Relaxed structures: P63/mmc Hf3Al3C5(0001) on F-43m AlAs(110)

12 cells of Hf3Al3C5(0001) on 5 of AlAs(110), with [1-210] along [1-11]; the film is strained by +0.8% and −1.2% in the plane and +0.2% along its normal. The learned potential PET-MAD placed the film on the substrate, for up to three pairs of terminations. DFT then relaxed up to 6 Å on each side of the interface, with the rest of the substrate held and the rest of the film rigid, and the same atoms of each slab alone.

The interface (81 Al, 45 As, 60 C and 36 Hf atoms), relaxed in r2SCAN+rVV10:
222
Lattice="-8.0146 5.6672 0 -4.0073 -11.3344 0 0 0 44.8" pbc="T T F"
As -6.015 -7.254 7.101
As -10.022 -1.587 7.101
As -6.015 -1.587 7.101
As -2.008 -1.587 7.101
As -6.015 4.08 7.101
Al -8.018 -6.096 7.78
Al -4.011 -6.096 7.78
Al -8.018 -0.429 7.78
Al -4.011 -0.429 7.78
Al -8.018 5.238 7.78
Al -6.01 -8.486 9.223
Al -10.018 -2.819 9.223
Al -6.01 -2.819 9.223
Al -2.003 -2.819 9.223
Al -6.01 2.849 9.223
As -4.008 -9.909 9.336
As -8.015 -4.242 9.336
As -4.008 -4.242 9.336
As -8.015 1.426 9.336
As -4.008 1.426 9.336
As -6.01 -7.112 11.299
Al -8.013 -5.682 11.339
Al -4.006 -5.682 11.339
As -10.017 -1.445 11.299
As -6.01 -1.445 11.299
As -2.003 -1.445 11.299
Al -8.013 -0.015 11.339
Al -4.006 -0.015 11.339
As -6.01 4.222 11.299
Al -8.013 5.652 11.339
As -4.007 -9.918 13.322
Al -6.011 -8.501 13.322
As -8.015 -4.25 13.322
As -4.007 -4.25 13.322
Al -10.018 -2.834 13.322
Al -6.011 -2.834 13.322
Al -2.004 -2.834 13.322
As -8.015 1.417 13.322
As -4.007 1.417 13.322
Al -6.011 2.834 13.322
As -6.011 -7.084 15.325
Al -8.015 -5.667 15.325
Al -4.007 -5.667 15.325
As -10.018 -1.417 15.325
As -6.011 -1.417 15.325
As -2.004 -1.417 15.325
Al -8.015 0 15.325
Al -4.007 0 15.325
Al 0 0 15.325
As -6.011 4.25 15.325
As -4.007 -9.918 17.329
Al -6.011 -8.501 17.329
As -8.015 -4.25 17.329
As -4.007 -4.25 17.329
Al -10.018 -2.834 17.329
Al -6.011 -2.834 17.329
Al -2.004 -2.834 17.329
As -8.015 1.417 17.329
As -4.007 1.417 17.329
Al -6.011 2.834 17.329
As -5.987 -7.071 19.331
Al -8.029 -5.721 19.285
Al -3.97 -5.688 19.298
As -9.987 -1.413 19.32
As -6.01 -1.409 19.345
Al -3.981 -0.015 19.318
Al -0.045 -0.016 19.306
As -6.054 4.244 19.344
As -2.006 -1.463 19.366
Al -8.007 0.029 19.358
As -8.035 -4.293 21.239
Al -10.051 -2.911 21.247
As -3.971 1.506 21.23
As -4.036 -9.916 21.277
As -3.977 -4.279 21.28
Al -5.99 -2.922 21.282
Al -5.992 2.8 21.333
Al -5.984 -8.407 21.378
Al -2.02 -2.809 21.445
As -8.027 1.391 21.429
Al -8.033 -0.302 23.237
Al -11.893 -5.625 23.284
As -10.116 -1.673 23.314
As -5.875 -1.596 23.281
As -2.059 -1.129 23.273
Al -4.17 0.203 23.258
Al -3.694 -5.489 23.361
Al -8.12 -5.378 23.419
As -6.086 -7.015 23.525
As -6.069 3.956 23.497
Al -2.69 -4.285 25.617
Al -8.334 -3.798 25.626
Al -4.892 1.02 25.638
Al -5.99 -8.798 25.695
Al -2.873 -7.517 25.72
Al -8.696 -7.057 25.744
Al -5.617 -5.678 25.748
Al -11.349 -5.068 25.707
Al -5.381 -2.288 25.658
Al -2.29 -0.943 25.696
Al -7.996 -0.34 25.739
Al -7.565 2.923 25.712
C -4.586 -4.037 26.497
C -1.488 -2.674 26.466
C -7.241 -2.155 26.515
C -4.189 -0.765 26.537
C -1.244 0.727 26.506
C -6.81 1.2 26.522
C -3.854 2.608 26.527
C -4.79 -7.348 26.562
C -7.523 -5.514 26.562
C -10.19 -3.576 26.555
C -9.875 -0.258 26.607
C -6.546 4.497 26.622
Hf -3.411 -2.468 27.935
Hf -6.059 -0.554 27.948
Hf -4.066 -9.057 27.988
Hf -6.743 -7.177 28.025
Hf -3.717 -5.769 27.996
Hf -9.422 -5.285 27.982
Hf -6.425 -3.869 27.96
Hf -9.061 -1.98 27.979
Hf -0.383 -1.027 27.976
Hf -3.063 0.844 27.973
Hf -8.755 1.327 27.989
Hf -5.735 2.738 27.995
C -5.298 -2.305 29.25
C -2.302 -0.888 29.248
C -5.968 -8.911 29.269
C -2.959 -7.498 29.28
C -8.631 -7.029 29.284
C -5.635 -5.605 29.272
C -11.318 -5.136 29.266
C -2.627 -4.183 29.253
C -8.3 -3.719 29.266
C -7.963 -0.408 29.26
C -4.959 1.001 29.257
C -7.64 2.899 29.269
Hf -4.846 -7.338 30.624
Hf -7.527 -5.443 30.625
Hf -4.522 -4.028 30.611
Hf -10.196 -3.556 30.621
Hf -1.512 -2.613 30.608
Hf -7.182 -2.136 30.614
Hf -4.186 -0.736 30.607
Hf -9.861 -0.257 30.627
Hf -1.182 0.684 30.619
Hf -6.861 1.165 30.618
Hf -3.852 2.578 30.625
Hf -6.522 4.471 30.624
C -4.069 -9.066 31.961
C -6.74 -7.177 31.961
C -3.735 -5.761 31.961
C -9.412 -5.288 31.961
C -6.406 -3.871 31.961
C -3.401 -2.455 31.961
C -9.078 -1.982 31.961
C -0.395 -1.038 31.961
C -6.072 -0.566 31.961
C -3.067 0.851 31.961
C -8.744 1.323 31.961
C -5.738 2.74 31.961
Hf -5.965 -8.914 33.258
Hf -2.96 -7.497 33.258
Hf -8.637 -7.025 33.258
Hf -5.631 -5.608 33.258
Hf -11.308 -5.136 33.258
Hf -2.626 -4.191 33.258
Hf -8.303 -3.719 33.258
Hf -5.297 -2.302 33.258
Hf -2.292 -0.885 33.258
Hf -7.969 -0.413 33.258
Hf -4.964 1.004 33.258
Hf -7.635 2.893 33.258
C -4.848 -7.332 34.643
C -7.519 -5.443 34.643
C -4.514 -4.026 34.643
C -10.191 -3.554 34.643
C -1.508 -2.61 34.643
C -7.185 -2.137 34.643
C -4.18 -0.72 34.643
C -9.857 -0.248 34.643
C -1.174 0.696 34.643
C -6.851 1.169 34.643
C -3.846 2.585 34.643
C -6.517 4.474 34.643
Al -4.068 -9.063 35.553
Al -6.74 -7.174 35.553
Al -3.734 -5.757 35.553
Al -9.411 -5.285 35.553
Al -6.406 -3.868 35.553
Al -3.4 -2.451 35.553
Al -9.077 -1.979 35.553
Al -0.395 -1.034 35.553
Al -6.072 -0.562 35.553
Al -3.066 0.855 35.553
Al -8.743 1.327 35.553
Al -5.738 2.744 35.553
C -4.073 -9.071 37.513
C -6.745 -7.182 37.513
C -3.739 -5.765 37.513
C -9.416 -5.293 37.513
C -6.411 -3.876 37.513
C -3.406 -2.459 37.513
C -9.082 -1.987 37.513
C -0.4 -1.042 37.513
C -6.077 -0.57 37.513
C -3.071 0.847 37.513
C -8.749 1.319 37.513
C -5.743 2.736 37.513
Al -4.843 -7.324 37.737
Al -7.514 -5.435 37.737
Al -4.509 -4.019 37.737
Al -10.186 -3.546 37.737
Al -1.503 -2.602 37.737
Al -7.18 -2.13 37.737
Al -4.175 -0.713 37.737
Al -9.852 -0.24 37.737
Al -1.169 0.704 37.737
Al -6.846 1.176 37.737
Al -3.841 2.593 37.737
Al -6.512 4.482 37.737

The strained slab of P63/mmc Hf3Al3C5(0001) alone (36 Al, 60 C and 36 Hf atoms), relaxed in r2SCAN+rVV10:
132
Lattice="-8.0146 5.6672 0 -4.0073 -11.3344 0 0 0 25.6" pbc="T T F"
Al -5.968 -8.93 6.82
Al -2.962 -7.513 6.82
Al -8.64 -7.041 6.82
Al -5.633 -5.624 6.82
Al -11.311 -5.152 6.819
Al -2.628 -4.207 6.82
Al -8.306 -3.735 6.821
Al -5.3 -2.318 6.82
Al -2.294 -0.901 6.82
Al -7.971 -0.429 6.82
Al -4.966 0.988 6.82
Al -7.637 2.877 6.819
C -4.859 -7.362 7.444
C -7.53 -5.472 7.443
C -4.525 -4.056 7.444
C -10.202 -3.584 7.444
C -1.519 -2.639 7.445
C -7.196 -2.167 7.444
C -4.191 -0.75 7.444
C -9.868 -0.277 7.444
C -1.186 0.667 7.444
C -6.863 1.14 7.444
C -3.857 2.556 7.444
C -6.528 4.445 7.446
Hf -4.068 -9.074 9.059
Hf -6.739 -7.185 9.059
Hf -3.734 -5.768 9.06
Hf -9.412 -5.296 9.059
Hf -6.405 -3.879 9.06
Hf -3.4 -2.462 9.059
Hf -9.077 -1.99 9.06
Hf -0.394 -1.046 9.059
Hf -6.072 -0.573 9.059
Hf -3.066 0.843 9.059
Hf -8.743 1.316 9.059
Hf -5.738 2.733 9.059
C -5.968 -8.925 10.267
C -2.962 -7.509 10.267
C -8.639 -7.036 10.267
C -5.634 -5.62 10.267
C -11.311 -5.147 10.267
C -2.628 -4.203 10.267
C -8.305 -3.73 10.267
C -5.3 -2.314 10.267
C -2.295 -0.897 10.267
C -7.971 -0.425 10.267
C -4.966 0.992 10.267
C -7.638 2.881 10.267
Hf -4.856 -7.352 11.642
Hf -7.527 -5.463 11.642
Hf -4.521 -4.046 11.642
Hf -10.199 -3.574 11.642
Hf -1.516 -2.629 11.642
Hf -7.193 -2.157 11.642
Hf -4.188 -0.74 11.642
Hf -9.865 -0.268 11.642
Hf -1.182 0.677 11.642
Hf -6.859 1.149 11.642
Hf -3.854 2.566 11.642
Hf -6.525 4.455 11.642
C -4.076 -9.081 12.974
C -6.747 -7.192 12.974
C -3.742 -5.775 12.974
C -9.419 -5.303 12.974
C -6.413 -3.886 12.974
C -3.408 -2.469 12.974
C -9.085 -1.997 12.974
C -0.402 -1.052 12.974
C -6.079 -0.58 12.974
C -3.074 0.836 12.974
C -8.751 1.309 12.974
C -5.745 2.726 12.974
Hf -5.972 -8.928 14.271
Hf -2.967 -7.512 14.271
Hf -8.644 -7.039 14.271
Hf -5.638 -5.623 14.271
Hf -11.316 -5.15 14.271
Hf -2.633 -4.206 14.271
Hf -8.31 -3.733 14.271
Hf -5.304 -2.317 14.271
Hf -2.299 -0.9 14.271
Hf -7.976 -0.428 14.271
Hf -4.971 0.989 14.271
Hf -7.642 2.878 14.271
C -4.855 -7.347 15.656
C -7.526 -5.458 15.656
C -4.521 -4.041 15.656
C -10.198 -3.569 15.656
C -1.515 -2.624 15.656
C -7.192 -2.152 15.656
C -4.187 -0.735 15.656
C -9.864 -0.263 15.656
C -1.181 0.682 15.656
C -6.858 1.154 15.656
C -3.853 2.571 15.656
C -6.524 4.46 15.656
Al -4.075 -9.078 16.566
Al -6.747 -7.189 16.566
Al -3.741 -5.772 16.566
Al -9.418 -5.3 16.566
Al -6.413 -3.883 16.566
Al -3.408 -2.466 16.566
Al -9.085 -1.994 16.566
Al -0.402 -1.049 16.566
Al -6.079 -0.577 16.566
Al -3.074 0.84 16.566
Al -8.751 1.312 16.566
Al -5.745 2.729 16.566
C -4.08 -9.085 18.526
C -6.752 -7.196 18.526
C -3.747 -5.78 18.526
C -9.424 -5.307 18.526
C -6.418 -3.89 18.526
C -3.413 -2.474 18.526
C -9.09 -2.001 18.526
C -0.407 -1.057 18.526
C -6.084 -0.585 18.526
C -3.079 0.832 18.526
C -8.756 1.304 18.526
C -5.75 2.721 18.526
Al -4.85 -7.339 18.75
Al -7.521 -5.45 18.75
Al -4.516 -4.033 18.75
Al -10.193 -3.561 18.75
Al -1.51 -2.616 18.75
Al -7.187 -2.144 18.75
Al -4.182 -0.727 18.75
Al -9.859 -0.255 18.75
Al -1.176 0.689 18.75
Al -6.853 1.162 18.75
Al -3.848 2.579 18.75
Al -6.519 4.468 18.75

The interface (81 Al, 45 As, 60 C and 36 Hf atoms), relaxed in r2SCAN+rVV10:
222
Lattice="-8.0146 5.6672 0 -4.0073 -11.3344 0 0 0 43.2" pbc="T T F"
As -6.015 -7.254 6.537
As -10.022 -1.587 6.537
As -6.015 -1.587 6.537
As -2.008 -1.587 6.537
As -6.015 4.08 6.537
Al -8.018 -6.096 7.216
Al -4.011 -6.096 7.216
Al -8.018 -0.429 7.216
Al -4.011 -0.429 7.216
Al -8.018 5.238 7.216
Al -6.01 -8.486 8.659
Al -10.018 -2.819 8.659
Al -6.01 -2.819 8.659
Al -2.003 -2.819 8.659
Al -6.01 2.849 8.659
As -4.008 -9.909 8.772
As -8.015 -4.242 8.772
As -4.008 -4.242 8.772
As -8.015 1.426 8.772
As -4.008 1.426 8.772
As -6.01 -7.112 10.735
As -10.017 -1.445 10.735
As -6.01 -1.445 10.735
As -2.003 -1.445 10.735
As -6.01 4.222 10.735
Al -8.013 -5.682 10.775
Al -4.006 -5.682 10.775
Al -8.013 -0.015 10.775
Al -4.006 -0.015 10.775
Al -8.013 5.652 10.775
As -4.007 -9.918 12.758
Al -6.011 -8.501 12.758
As -8.015 -4.25 12.758
As -4.007 -4.25 12.758
Al -10.018 -2.834 12.758
Al -6.011 -2.834 12.758
Al -2.004 -2.834 12.758
As -8.015 1.417 12.758
As -4.007 1.417 12.758
Al -6.011 2.834 12.758
As -6.011 -7.084 14.761
Al -8.015 -5.667 14.761
Al -4.007 -5.667 14.761
As -10.018 -1.417 14.761
As -6.011 -1.417 14.761
As -2.004 -1.417 14.761
Al -8.015 0 14.761
Al -4.007 0 14.761
Al 0 0 14.761
As -6.011 4.25 14.761
As -4.007 -9.918 16.765
Al -6.011 -8.501 16.765
As -8.015 -4.25 16.765
As -4.007 -4.25 16.765
Al -10.018 -2.834 16.765
Al -6.011 -2.834 16.765
Al -2.004 -2.834 16.765
As -8.015 1.417 16.765
As -4.007 1.417 16.765
Al -6.011 2.834 16.765
As -10.009 -6.949 18.626
As -10.068 -1.382 18.665
As -1.998 -1.401 18.664
Al -8.02 -0.069 18.73
Al -4.038 -11.267 18.842
As -5.997 -7.076 18.821
Al -7.962 -5.612 18.839
Al -4.055 -5.615 18.828
Al -3.991 -0.021 18.767
As -6.004 -1.453 18.871
Al -6.003 2.78 20.397
Al -2.076 -2.979 20.493
Al -10.043 -2.86 20.579
As -8.02 1.432 20.634
As -3.952 1.5 20.687
Al -5.951 -8.495 20.838
As -4.116 -4.261 20.947
As -8.026 -4.201 20.931
As -3.978 -9.946 20.966
Al -6.017 -2.717 21.037
As -2.087 -1.401 22.204
As -9.911 -1.299 22.318
As -6.068 3.911 22.423
Al -3.551 0.328 22.804
Al -8.194 0.389 22.84
Al -8.028 5.179 22.779
As -6.228 -6.899 22.916
Al -3.884 -5.83 22.908
Al -8.501 -5.673 22.884
As -5.872 -0.72 22.998
Al -7.198 2.811 24.535
Al -10.569 -2.048 24.578
Al -1.996 -1.196 24.644
C -8.354 1.14 24.747
Al -5.585 -9.178 24.769
C -2.823 0.633 24.767
C -6.404 -7.425 24.944
C -3.433 -5.921 24.922
C -8.954 -5.456 24.896
Al -2.291 -4.337 24.878
Al -7.916 -3.789 24.947
Al -4.907 -2.586 24.896
C -8.069 4.555 24.913
C -3.712 -9.212 25.008
Al -8.358 -7.34 24.972
Al -10.896 -5.241 25.083
C -6.072 -4.041 25.114
C -5.745 -0.828 25.065
Al -5.344 -5.765 25.198
C -3.06 -2.663 25.161
C -8.777 -2.169 25.21
Al -4.721 0.836 25.19
C -5.461 2.527 25.216
Al -7.669 -0.672 25.259
Al -8.095 4.448 26.934
Al -3.726 -9.181 26.977
Al -6.401 -7.428 27.01
Al -3.338 -5.971 26.967
Al -8.986 -5.454 27.002
Al -2.697 0.621 26.952
Al -8.385 1.234 26.969
Al -6.08 -4.007 27.062
Al -3.053 -2.635 27.058
Al -8.81 -2.218 27.098
Al -5.707 -0.835 27.069
Al -5.465 2.57 27.097
C -5.285 -5.822 27.715
C -10.929 -5.312 27.711
C -7.629 -0.561 27.717
C -4.609 0.778 27.747
C -5.637 -9.13 27.778
C -8.274 -7.202 27.792
C -2.254 -4.393 27.799
C -1.938 -1.054 27.834
C -7.957 -3.915 27.896
C -4.948 -2.496 27.904
C -10.657 -1.999 27.895
C -7.333 2.736 27.852
Hf -4.491 -7.512 29.294
Hf -7.177 -5.629 29.3
Hf -4.158 -4.203 29.285
Hf -9.852 -3.739 29.302
Hf -1.156 -2.779 29.292
Hf -6.843 -2.337 29.318
Hf -3.827 -0.907 29.306
Hf -9.52 -0.423 29.29
Hf -0.834 0.514 29.266
Hf -6.519 0.986 29.3
Hf -3.497 2.394 29.291
Hf -6.184 4.301 29.285
C -3.727 -9.252 30.541
C -6.399 -7.363 30.541
C -3.393 -5.947 30.541
C -9.07 -5.474 30.541
C -6.064 -4.057 30.541
C -3.059 -2.641 30.541
C -8.736 -2.168 30.541
C -5.731 -0.752 30.541
C -2.725 0.665 30.541
C -8.402 1.137 30.541
C -5.397 2.554 30.541
C -8.068 4.443 30.541
Hf -5.621 -9.096 31.9
Hf -8.292 -7.207 31.9
Hf -5.287 -5.79 31.9
Hf -10.964 -5.318 31.9
Hf -2.281 -4.373 31.9
Hf -7.958 -3.901 31.9
Hf -4.953 -2.484 31.9
Hf -10.63 -2.012 31.9
Hf -1.947 -1.067 31.9
Hf -7.624 -0.595 31.9
Hf -4.619 0.822 31.9
Hf -7.291 2.711 31.9
C -4.509 -7.522 33.265
C -7.18 -5.633 33.265
C -4.175 -4.216 33.265
C -9.852 -3.744 33.265
C -1.169 -2.799 33.265
C -6.846 -2.327 33.265
C -3.841 -0.91 33.265
C -9.518 -0.438 33.265
C -0.835 0.506 33.265
C -6.513 0.979 33.265
C -3.507 2.396 33.265
C -6.179 4.285 33.265
Hf -3.734 -9.26 34.468
Hf -6.405 -7.371 34.468
Hf -3.4 -5.955 34.468
Hf -9.077 -5.482 34.468
Hf -6.071 -4.066 34.468
Hf -3.066 -2.649 34.468
Hf -8.743 -2.176 34.468
Hf -5.737 -0.76 34.468
Hf -2.732 0.657 34.468
Hf -8.409 1.129 34.468
Hf -5.403 2.546 34.468
Hf -8.075 4.435 34.468
C -5.621 -9.09 36.121
C -8.292 -7.201 36.121
C -5.287 -5.784 36.121
C -10.964 -5.312 36.121
C -2.281 -4.367 36.121
C -7.958 -3.895 36.121
C -4.953 -2.478 36.121
C -10.63 -2.006 36.121
C -1.948 -1.062 36.121
C -7.625 -0.589 36.121
C -4.619 0.827 36.121
C -7.291 2.717 36.121
Al -4.513 -7.524 36.685
Al -7.184 -5.635 36.685
Al -4.179 -4.218 36.685
Al -9.856 -3.746 36.685
Al -1.174 -2.802 36.685
Al -6.851 -2.329 36.685
Al -3.845 -0.913 36.685
Al -9.522 -0.44 36.685
Al -0.84 0.504 36.685
Al -6.517 0.977 36.685
Al -3.511 2.393 36.685
Al -6.183 4.282 36.685

The strained slab of P63/mmc Hf3Al3C5(0001) alone (36 Al, 60 C and 36 Hf atoms), relaxed in r2SCAN+rVV10:
132
Lattice="-8.0146 5.6672 0 -4.0073 -11.3344 0 0 0 25.6" pbc="T T F"
Al -5.634 -9.102 6.846
Al -8.306 -7.214 6.846
Al -5.3 -5.797 6.846
Al -10.977 -5.324 6.846
Al -2.295 -4.38 6.846
Al -7.972 -3.908 6.846
Al -4.966 -2.491 6.846
Al -10.644 -2.019 6.846
Al -1.961 -1.074 6.846
Al -7.638 -0.602 6.846
Al -4.632 0.815 6.846
Al -7.304 2.704 6.846
C -3.729 -9.246 7.062
C -6.401 -7.357 7.062
C -3.395 -5.94 7.062
C -9.072 -5.468 7.062
C -6.067 -4.051 7.062
C -3.062 -2.634 7.062
C -8.739 -2.162 7.062
C -5.733 -0.745 7.062
C -2.727 0.672 7.062
C -8.404 1.144 7.062
C -5.399 2.561 7.062
C -8.071 4.45 7.062
Al -3.734 -9.253 9.028
Al -6.405 -7.364 9.028
Al -3.4 -5.947 9.028
Al -9.077 -5.475 9.028
Al -6.071 -4.058 9.028
Al -3.066 -2.641 9.028
Al -8.743 -2.169 9.028
Al -5.737 -0.752 9.028
Al -2.732 0.665 9.028
Al -8.409 1.137 9.028
Al -5.404 2.554 9.028
Al -8.075 4.443 9.028
C -5.625 -9.095 9.925
C -8.297 -7.206 9.925
C -5.291 -5.79 9.925
C -10.968 -5.317 9.925
C -2.286 -4.373 9.925
C -7.963 -3.9 9.925
C -4.957 -2.484 9.925
C -10.635 -2.011 9.925
C -1.952 -1.067 9.925
C -7.629 -0.595 9.925
C -4.624 0.822 9.925
C -7.295 2.711 9.925
Hf -4.507 -7.511 11.323
Hf -7.179 -5.622 11.323
Hf -4.173 -4.205 11.323
Hf -9.85 -3.733 11.323
Hf -1.168 -2.788 11.323
Hf -6.845 -2.316 11.323
Hf -3.839 -0.899 11.323
Hf -9.516 -0.427 11.323
Hf -0.834 0.518 11.323
Hf -6.511 0.99 11.323
Hf -3.505 2.407 11.323
Hf -6.177 4.296 11.323
C -3.732 -9.249 12.614
C -6.404 -7.36 12.614
C -3.398 -5.944 12.614
C -9.075 -5.471 12.614
C -6.07 -4.054 12.614
C -3.064 -2.638 12.614
C -8.742 -2.165 12.614
C -5.736 -0.749 12.614
C -2.731 0.668 12.614
C -8.408 1.14 12.614
C -5.402 2.557 12.614
C -8.074 4.446 12.614
Hf -5.626 -9.093 13.974
Hf -8.298 -7.204 13.974
Hf -5.292 -5.787 13.974
Hf -10.969 -5.315 13.974
Hf -2.287 -4.37 13.974
Hf -7.964 -3.898 13.974
Hf -4.958 -2.481 13.974
Hf -10.635 -2.009 13.974
Hf -1.953 -1.064 13.974
Hf -7.63 -0.592 13.974
Hf -4.624 0.825 13.974
Hf -7.296 2.714 13.974
C -4.514 -7.519 15.339
C -7.186 -5.63 15.339
C -4.18 -4.213 15.339
C -9.857 -3.741 15.339
C -1.175 -2.796 15.339
C -6.852 -2.324 15.339
C -3.846 -0.907 15.339
C -9.523 -0.435 15.339
C -0.841 0.509 15.339
C -6.518 0.982 15.339
C -3.512 2.398 15.339
C -6.184 4.288 15.339
Hf -3.739 -9.257 16.542
Hf -6.411 -7.368 16.542
Hf -3.405 -5.952 16.542
Hf -9.082 -5.479 16.542
Hf -6.077 -4.063 16.542
Hf -3.071 -2.646 16.542
Hf -8.748 -2.173 16.542
Hf -5.743 -0.757 16.542
Hf -2.737 0.66 16.542
Hf -8.414 1.132 16.542
Hf -5.409 2.549 16.542
Hf -8.08 4.438 16.542
C -5.626 -9.087 18.195
C -8.298 -7.198 18.195
C -5.292 -5.781 18.195
C -10.969 -5.309 18.195
C -2.287 -4.364 18.195
C -7.964 -3.892 18.195
C -4.958 -2.475 18.195
C -10.635 -2.003 18.195
C -1.953 -1.059 18.195
C -7.63 -0.586 18.195
C -4.624 0.83 18.195
C -7.296 2.72 18.195
Al -4.518 -7.521 18.759
Al -7.19 -5.632 18.759
Al -4.184 -4.215 18.759
Al -9.861 -3.743 18.759
Al -1.179 -2.799 18.759
Al -6.856 -2.326 18.759
Al -3.85 -0.909 18.759
Al -9.527 -0.437 18.759
Al -0.845 0.507 18.759
Al -6.522 0.979 18.759
Al -3.517 2.396 18.759
Al -6.188 4.285 18.759
